Relaxed surfaces of Hf3B6C4W2Ta2 (P-6m2)

Miller indices refer to the conventional cell with roughly a = 3.1 Å, c = 20.8 Å. A slab's termination, or an adsorbate's site, needn't be the most stable one. Unless it was free, the lattice is the bulk crystal's, which may come from another functional.

A (0001) slab with B2 beyond the crystal's formula (8 B, 4 C, 3 Hf, 2 Ta and 2 W atoms), relaxed in r2SCAN:
19
Lattice="3.1244 0 0 -1.5622 2.7058 0 0 0 35.6531" pbc="T T F"
B 0 0 7.524
B 1.562 0.902 7.553
Ta 0 1.804 9.183
C 0 0 10.467
W 1.562 0.902 11.683
C 0 1.804 12.906
Hf 0 0 14.326
B 1.562 0.902 16.065
B 0 1.804 16.106
Hf 0 0 17.827
B 0 1.804 19.547
B 1.562 0.902 19.588
Hf 0 0 21.327
C 0 1.804 22.748
W 1.562 0.902 23.97
C 0 0 25.186
Ta 0 1.804 26.47
B 0 0 28.129
B 1.562 0.902 28.1

A (0001) slab (12 B, 8 C, 6 Hf, 4 Ta and 4 W atoms), relaxed in r2SCAN:
34
Lattice="3.1244 0 0 0 5.4117 0 0 0 35.6531" pbc="T T F"
B 0 0.128 7.642
B 1.562 0.75 7.665
Ta 0 1.827 9.195
Ta 1.562 4.535 9.229
C 1.562 2.745 10.39
C 0 0.029 10.458
W 1.562 0.987 11.646
W 0 3.497 11.707
C 0 1.793 12.925
C 1.562 4.496 12.86
Hf 1.562 2.704 14.35
Hf 0 5.399 14.305
B 1.562 0.894 16.06
B 0 1.795 16.107
B 0 3.603 16.061
B 1.562 4.504 16.099
Hf 1.562 2.699 17.828
Hf 0 5.405 17.825
B 1.562 4.501 19.546
B 1.562 0.897 19.592
B 0 1.799 19.554
B 0 3.6 19.593
Hf 1.562 2.693 21.349
Hf 0 5.409 21.303
C 1.562 4.499 22.728
C 0 1.791 22.794
W 1.562 0.791 23.946
W 0 3.693 24.007
C 1.562 2.735 25.195
C 0 0.039 25.263
Ta 0 1.829 26.424
Ta 1.562 4.533 26.459
B 1.562 2.834 28.011
B 0 3.456 27.989

A (0001) slab with B2Ta2 beyond the crystal's formula (8 B, 4 C, 3 Hf, 4 Ta and 2 W atoms), relaxed in r2SCAN:
21
Lattice="3.1244 0 0 -1.5622 2.7058 0 0 0 38.9281" pbc="T T F"
Ta 0 1.804 7.64
B 0 0 9.124
B 1.562 0.902 9.134
Ta 0 1.804 10.775
C 0 0 12.116
W 1.562 0.902 13.41
C 0 1.804 14.555
Hf 0 0 15.935
B 1.562 0.902 17.711
B 0 1.804 17.74
Hf 0 0 19.464
B 1.562 0.902 21.217
B 0 1.804 21.188
Hf 0 0 22.993
C 0 1.804 24.373
W 1.562 0.902 25.519
C 0 0 26.812
Ta 0 1.804 28.153
B 0 0 29.804
B 1.562 0.902 29.794
Ta 0 1.804 31.288

A (0001) slab with B4Hf3 beyond the crystal's formula (10 B, 4 C, 6 Hf, 2 Ta and 2 W atoms), relaxed in r2SCAN:
24
Lattice="3.1244 0 0 -1.5622 2.7058 0 0 0 42.7223" pbc="T T F"
Hf 0 0 7.601
B 1.562 0.902 9.284
B 0 1.804 9.275
Hf 0 0 11.034
B 1.562 0.902 12.786
B 0 1.804 12.752
Hf 0 0 14.573
C 0 1.804 15.938
W 1.562 0.902 17.084
C 0 0 18.392
Ta 0 1.804 19.729
B 0 0 21.361
B 1.562 0.902 21.361
Ta 0 1.804 22.993
C 0 0 24.331
W 1.562 0.902 25.639
C 0 1.804 26.785
Hf 0 0 28.15
B 1.562 0.902 29.937
B 0 1.804 29.971
Hf 0 0 31.688
B 1.562 0.902 33.439
B 0 1.804 33.447
Hf 0 0 35.122
